Relaxed surfaces of AgGaSiSnP4 (I-4)

Miller indices refer to the conventional cell with roughly a = 5.6 Å, c = 11.1 Å. A slab's termination, or an adsorbate's site, needn't be the most stable one. Unless it was free, the lattice is the bulk crystal's, which may come from another functional.

A (101) slab (6 Ag, 6 Ga, 24 P, 6 Si and 6 Sn atoms), relaxed in r2SCAN with the first 20 atoms held:
48
Lattice="6.7133 0 0 -2.0035 10.2122 0 0 0 29.3678" pbc="T T F"
P -0.077 1.755 11.508
P 2.278 6.861 11.508
Ag 4.358 1.086 12.189
Ag 0 6.192 12.189
P 3.277 3.158 12.988
P -1.081 8.265 12.988
Ga 1.002 2.634 13.437
Ga 3.357 7.74 13.437
P -0.227 4.577 14.044
P 2.128 9.683 14.044
Si 4.358 4.182 14.684
Si 0 9.288 14.684
P 1.034 1.046 15.206
P 3.388 6.152 15.206
Sn 5.36 0.624 15.931
Sn 1.002 5.73 15.931
P 4.282 2.841 16.497
P -0.077 7.947 16.497
Ag 2.003 2.172 17.179
Ag 4.358 7.278 17.179
P 5.553 2.45 7.821
Ag 6.376 0.238 7.862
P 1.428 7.074 7.911
P 2.097 3.571 8.926
Ga 3.642 1.795 8.966
Ga -0.53 6.729 8.98
P 4.554 8.44 9.077
Si 0.002 3.03 9.631
Si 2.354 8.063 9.605
P 1.4 10.075 10.22
P 5.708 4.942 10.321
Sn 3.271 4.644 10.895
Sn -1.004 9.765 10.937
P 0.822 4.205 17.845
P 3.349 9.441 18.032
Ga 5.318 3.733 18.404
Ga 1.061 8.826 18.41
P 1.98 0.578 19.062
P 3.853 5.531 19.104
Si 6.56 0.282 19.652
Si 1.663 5.034 19.701
P 0.856 7.123 20.151
P 5.816 2.372 20.283
Sn 5.104 7.067 20.667
P 0.869 3.438 21.241
Sn 2.854 1.505 21.319
Ag 2.231 8.611 21.436
P 4.509 9.338 21.597

A (101) slab (6 Ag, 6 Ga, 24 P, 6 Si and 6 Sn atoms), relaxed in r2SCAN with the first 20 atoms held:
48
Lattice="6.7133 0 0 -2.0035 10.2122 0 0 0 29.3678" pbc="T T F"
P -0.077 1.755 11.508
P 2.278 6.861 11.508
Ag 4.358 1.086 12.189
Ag 0 6.192 12.189
P 3.277 3.158 12.988
P -1.081 8.265 12.988
Ga 1.002 2.634 13.437
Ga 3.357 7.74 13.437
P -0.227 4.577 14.044
P 2.128 9.683 14.044
Si 4.358 4.182 14.684
Si 0 9.288 14.684
P 1.034 1.046 15.206
P 3.388 6.152 15.206
Sn 5.36 0.624 15.931
Sn 1.002 5.73 15.931
P 4.282 2.841 16.497
P -0.077 7.947 16.497
Ag 2.003 2.172 17.179
Ag 4.358 7.278 17.179
P 5.556 2.452 7.816
Ag 6.38 0.241 7.856
P 1.419 7.08 7.912
P 2.097 3.576 8.929
Ga 3.645 1.799 8.959
Ga -0.54 6.726 8.985
P 4.555 8.445 9.074
Si 0.002 3.029 9.63
Si 2.358 8.063 9.61
P 1.399 10.076 10.212
P 5.707 4.939 10.324
Sn 3.27 4.642 10.903
Sn -1.003 9.764 10.942
P 0.821 4.205 17.843
P 3.348 9.437 18.029
Ga 5.311 3.747 18.41
Ga 1.058 8.824 18.42
P 1.979 0.58 19.057
P 3.863 5.551 19.109
Si 6.562 0.276 19.652
Si 1.675 5.039 19.693
P 0.853 7.118 20.15
P 5.818 2.371 20.277
Sn 5.116 7.01 20.786
P 0.871 3.442 21.231
Sn 2.845 1.512 21.318
Ag 2.263 8.568 21.433
P 4.523 9.343 21.602

A (101) slab (3 Ag, 3 Ga, 12 P, 3 Si and 3 Sn atoms), relaxed in r2SCAN with the first 10 atoms held:
24
Lattice="5.623 0 0 -2.8115 6.0962 0 0 0 28.6868" pbc="T T F"
P 1.25 5.291 11.508
Ag 2.811 3.503 12.189
P 1.382 1.653 12.988
Ga 0 5.903 13.437
P -1.25 3.973 14.044
Si 0 2.206 14.684
P 4.241 0.501 15.206
Sn 2.811 4.606 15.931
P 1.25 2.698 16.497
Ag 2.811 0.91 17.179
P 1.045 4.047 7.768
Ag 2.72 5.712 7.802
Ga 2.549 2.712 8.906
P 1.66 0.55 9.066
Si 0.094 4.828 9.636
P -1.295 3.147 10.27
Sn 0.003 1.076 10.965
P -1.455 5.132 17.939
Ga 0.019 3.372 18.46
P 4.526 1.344 18.978
Si 2.87 5.603 19.726
Sn 2.472 1.76 20.263
P 1.342 4.012 20.327
P -1.394 5.969 21.396

A (121) slab (5 Ag, 5 Ga, 20 P, 5 Si and 5 Sn atoms), relaxed in r2SCAN with the first 15 atoms held:
40
Lattice="6.7133 0 0 0.3514 10.401 0 0 0 26.4063" pbc="T T F"
P 6.988 9.874 10.969
Ag 4.71 8.961 11.246
P 5.743 2.998 11.424
Sn 3.357 2.28 11.858
P 4.483 6.654 12.099
Si 2.355 6 12.471
P 3.629 10.396 12.941
Ga 1.353 9.721 13.083
P 2.278 3.954 13.419
Ag 6.713 3.04 13.695
P 1.385 7.478 13.873
Sn 5.712 6.76 14.308
P 6.486 0.733 14.548
Si 4.358 0.08 14.92
P 5.632 4.475 15.39
P 6.555 9.01 7.449
P 5.731 0.786 7.914
P 5.091 5.462 8.214
Si 4.981 7.614 8.262
Ga 3.591 0.655 8.799
Ag 2.887 4.693 9.026
P 3.418 8.879 9
Sn 1.124 8.128 9.5
P 2.152 2.291 9.56
Si 6.72 1.446 9.959
Ga 5.626 5.226 10.549
P 1.239 5.83 10.469
Ga 3.358 3.85 15.547
P 4.556 8.427 15.85
P 3.232 1.543 16.232
Ag 2.177 7.696 16.324
Sn 0.844 0.826 16.892
P 2.236 5.281 16.992
Si 6.836 4.578 17.371
Ga 6.186 8.011 17.538
Ag 4.698 2.009 18.06
P 1.306 9.132 18.205
P 0.218 2.67 18.544
P 5.861 6.032 18.747
Sn 3.687 4.577 19.06

A (102) slab (6 Ag, 6 Ga, 24 P, 6 Si and 6 Sn atoms), relaxed in r2SCAN with the first 16 atoms held:
48
Lattice="5.623 0 0 0 15.6047 0 0 0 24.3846" pbc="T T F"
P 1.25 3.636 11.098
P 1.429 7.743 11.121
P 1.562 11.405 11.131
Ag 2.811 1.724 11.172
Sn 2.811 5.625 11.172
Si 2.811 9.526 11.172
Ga 2.811 13.427 11.172
P 1.382 15.321 11.337
P 4.061 9.412 13.047
P 4.373 1.576 13.08
Ga 0 3.599 13.121
Ag 0 7.5 13.121
Sn 0 11.401 13.121
P 4.241 13.519 13.07
Si 0 15.302 13.121
P 4.194 5.492 13.286
P 1.512 11.856 6.723
P 0.972 7.779 6.998
P 1.467 15.416 7.211
P 1.181 3.677 7.256
Ag 2.368 5.842 7.624
Sn 2.282 9.692 7.724
Si 2.444 13.506 7.76
Ga 2.448 1.892 7.893
Ag 0.218 11.519 8.985
Si 0.063 3.792 9.148
P 4.327 5.616 9.123
Ga 0.027 7.584 9.129
P 4.298 1.978 9.234
P 4.122 13.357 9.187
Sn 5.573 15.448 9.251
P 4.21 9.565 9.382
P 1.667 7.37 14.95
Ga 2.755 9.451 15.049
P 1.31 15.144 14.971
P 1.403 3.681 15.072
Si 2.849 5.41 15.109
Sn 2.863 1.604 15.175
P 1.385 11.393 15.208
Ag 3.068 13.268 15.3
Sn 5.262 7.43 16.312
Si 5.204 11.463 16.515
Ga 5.181 15.137 16.58
Ag 5.192 3.374 16.695
P 3.931 5.491 17.045
P 4.119 9.581 17.005
P 3.985 1.328 17.363
P 4.379 13.158 17.525

A (103) slab (8 Ag, 8 Ga, 32 P, 8 Si and 8 Sn atoms), relaxed in r2SCAN with the first 22 atoms held:
64
Lattice="10.4069 0 0 3.0382 10.8278 0 0 0 26.542" pbc="T T F"
P 4.082 0.339 11.525
P 5.601 5.753 11.525
Ag 7.142 3.836 11.753
Ag 8.661 9.25 11.753
P 9.384 4.829 12.053
P 10.903 10.243 12.053
Sn 10.826 2.802 12.512
Sn 12.346 8.216 12.512
P 2.803 3.569 12.874
P 4.322 8.983 12.874
Si 4.104 1.769 13.271
Si 5.623 7.182 13.271
P 6.223 2.472 13.596
P 7.743 7.886 13.596
Ga 7.788 0.735 14.03
Ga 9.307 6.149 14.03
P 9.931 1.618 14.56
P 11.45 7.032 14.56
Ag 2.585 5.115 14.789
Ag 4.104 10.529 14.789
P 3.307 0.694 15.089
P 4.827 6.108 15.089
P 4.835 0.059 7.591
P 5.899 4.943 7.901
Si 2.641 0.1 7.96
P 10.169 4.455 8.336
P 11.565 10.141 8.261
Ag 1.289 2.296 8.525
Ga 9.415 9.405 8.614
Ga 7.934 3.929 8.653
P 4.054 3.954 8.774
Ag 2.607 8.351 9.042
P 4.963 9.043 8.97
Sn 6.387 6.948 9.438
Sn 4.947 1.702 9.512
P 8.81 7.559 9.85
P 7.342 2.175 9.99
Si 10.208 5.752 10.132
Si 8.675 0.389 10.172
P 1.891 6.573 10.528
P 0.367 1.195 10.564
Ga 3.501 4.866 10.937
Ga 4.947 10.3 11.015
Sn 6.232 4.078 15.546
Sn 7.84 9.494 15.499
P 10.204 10.27 15.947
P 8.597 4.871 15.96
Si 11.486 8.419 16.344
Si 9.759 2.977 16.352
P 1.536 3.598 16.513
P 3.283 8.963 16.597
Ga 3.325 2.147 17.021
Ga 4.953 7.289 17.121
Ag 8.801 6.71 17.553
P 7.016 8.412 17.68
P 5.193 3.44 17.772
Sn 2.087 5.576 17.838
Sn 0.421 0.221 17.871
Ag 6.599 0.83 17.974
P 9.031 1.914 18.173
P 10.986 7.485 18.312
P 4.465 5.393 18.63
Si 7.437 10.441 18.592
P 2.614 0.872 18.937

A (132) slab (7 Ag, 7 Ga, 28 P, 7 Si and 7 Sn atoms), relaxed in r2SCAN with the first 24 atoms held:
56
Lattice="6.7133 0 0 2.7063 15.0815 0 0 0 27.9137" pbc="T T F"
P 5.743 3.783 11.723
P 6.636 0.231 11.846
P 4.483 7.499 11.795
P 3.629 11.329 12.018
Sn 3.357 3.145 12.268
Si 2.355 6.915 12.268
Ga 8.066 10.685 12.268
Ag 7.065 14.456 12.268
P 8.098 8.601 13.412
P 2.278 5.05 13.536
P 6.838 12.318 13.484
P 3.277 1.066 13.707
Ga 1.002 0.423 13.957
Ag 6.713 4.193 13.957
Sn 5.712 7.963 13.957
Si 4.71 11.734 13.957
P 3.74 13.42 15.101
P 6.486 2.055 15.173
P 4.633 9.868 15.225
P 5.632 5.884 15.396
Si 4.358 1.471 15.646
Ga 3.357 5.241 15.646
Ag 2.355 9.012 15.646
Sn 8.066 12.782 15.646
Ag 9.078 14.98 8.078
P 2.678 12.644 8.394
P 5.649 2.114 8.559
Ga 3.815 1.033 9.408
Si 7.523 12.279 9.468
Ag 2.076 4.849 9.553
P 6.092 13.921 9.897
P 2.165 2.558 10.074
P 7.246 10.251 10.075
P 1.286 6.945 10.285
Si 6.7 2.071 10.526
Sn 3.705 13.395 10.575
Ag 5.043 9.714 10.892
Ga 6.086 5.952 11.085
P 2.283 6.89 16.847
P 3.488 3.156 16.871
P 7.856 10.678 16.906
P 6.932 14.659 16.927
Si 6.891 6.242 17.242
Ga 5.605 10.127 17.336
Sn 1.064 2.544 17.403
Ag 4.549 13.799 17.493
P 6.272 8.155 18.493
Ga 8.579 14.493 18.641
P 4.201 11.417 18.685
P 6.935 4.617 18.751
Si 1.978 11.001 18.926
P 1.029 0.606 19.075
Sn 2.534 6.034 19.342
P 7.99 8.694 19.572
P 7.914 12.746 20.098
Sn 5.247 13.121 20.344

A (211) slab (5 Ag, 5 Ga, 20 P, 5 Si and 5 Sn atoms), relaxed in r2SCAN with the first 14 atoms held:
40
Lattice="6.7133 0 0 -0.3514 10.401 0 0 0 26.2329" pbc="T T F"
P 5.328 3.015 11.074
Si 6.362 8.881 11.486
P 4.234 9.606 11.685
Ga 5.36 5.161 12.099
P 3.085 5.739 12.475
Ag 4.358 1.44 12.711
P 2.08 2.283 13.161
Sn 3.005 8.121 13.323
P 0.619 8.936 13.523
Si 2.003 4.401 13.936
P -0.124 5.126 14.134
Ga 1.002 0.68 14.548
P 5.439 1.259 14.925
Ag 6.362 7.361 15.16
P 5.114 4.327 7.513
P 4.063 0.983 7.95
Ga 0.352 3.085 7.956
P 2.892 7.734 8.219
Ag 6.372 0.513 8.342
Sn 4.848 6.492 8.843
Si 4.215 2.899 9.044
P 2.132 3.769 9.364
Ga 3.179 9.671 9.545
Ag 2.21 6.188 10.131
P 0.844 10.198 10.054
P -0.196 6.757 10.705
Sn 0.983 2.164 10.961
P 4.131 8.267 15.451
Sn 5.402 3.625 15.828
P 3.026 4.525 15.957
Si 3.967 10.273 16.4
P 2.198 0.696 16.603
Ga 3.115 6.723 16.879
Ag 1.585 3.007 17.289
P 1.006 7.555 17.278
Si 6.16 6.226 17.896
P 6.209 4.038 18.162
P 4.804 9.597 18.448
P 4.455 7.386 18.742
Sn 0.814 9.74 18.659

A (213) slab (10 Ag, 10 Ga, 40 P, 10 Si and 10 Sn atoms), relaxed in r2SCAN with the first 30 atoms held:
80
Lattice="12.5734 0 0 -2.5147 13.1889 0 0 0 24.7134" pbc="T T F"
P 3.053 6.364 10.491
P 1.795 12.959 10.491
Si 1.257 5.034 10.81
Si 0 11.629 10.81
P 5.787 3.579 10.948
P 4.53 10.173 10.948
Sn 3.772 2.097 11.325
Sn 2.515 8.691 11.325
P 8.263 0.637 11.735
P 7.006 7.231 11.735
Ag 5.029 5.754 11.841
Ag 3.772 12.348 11.841
P 9.301 4.402 12.128
P 8.044 10.996 12.128
Ga 7.544 2.816 12.357
Ga 6.287 9.41 12.357
P 11.854 1.208 12.554
P 10.597 7.802 12.554
Si 8.801 6.473 12.872
Si 7.544 13.067 12.872
P 0.758 5.017 13.01
P -0.5 11.612 13.01
Sn 11.316 3.535 13.388
Sn 10.059 10.13 13.388
P 3.234 2.075 13.797
P 1.977 8.669 13.797
Ag 1.257 0.597 13.904
Ag 0 7.192 13.904
P 4.272 5.84 14.19
P 3.014 12.435 14.19
P 5.026 4.385 7.3
P 3.653 10.991 7.326
P 7.019 1.464 7.936
P 5.746 8.109 7.918
Sn 1.483 6.923 8.131
Ag 3.068 3.417 8.236
Ag 1.792 9.784 8.209
P 8.272 4.801 8.506
P 10.978 1.972 8.631
Ga 4.568 6.248 8.565
P 9.712 8.641 8.587
P 6.984 11.316 8.568
Ga 3.172 12.875 8.602
Si 6.466 3.503 8.802
Si 5.124 10.123 8.779
Sn 9.03 0.564 9.262
Sn 7.763 7.216 9.256
P -0.404 5.817 9.533
P -1.695 12.258 9.58
Ag 10.231 4.02 9.824
Ag 8.973 10.67 9.87
P 1.682 2.913 10.098
P 0.425 9.483 10.135
Ga -0.087 1.201 10.229
Ga -1.409 7.924 10.244
Ga 2.582 4.275 14.28
Ga 1.329 10.86 14.418
P 6.843 2.691 14.653
P 5.581 9.262 14.654
Si 3.749 7.95 14.915
Si 5 1.428 14.952
P 8.364 6.13 15.054
P 7.152 12.744 15.077
Ag 8.985 1.891 15.506
Ag 7.762 8.485 15.489
Ga 10.465 5.566 15.784
P 11.053 3.251 15.906
P 9.814 9.892 15.893
Sn 4.886 11.475 15.886
Ga 9.315 12.288 15.865
Sn 5.861 4.684 16.031
Si -0.668 8.922 16.059
Si 0.539 2.319 16.225
P 2.3 3.652 16.545
P 1.005 0.268 16.67
P 1.135 10.033 16.692
P -0.565 6.87 16.797
P 4.197 2.532 16.928
P 2.773 8.515 16.97
Sn 1.714 6.248 17.919
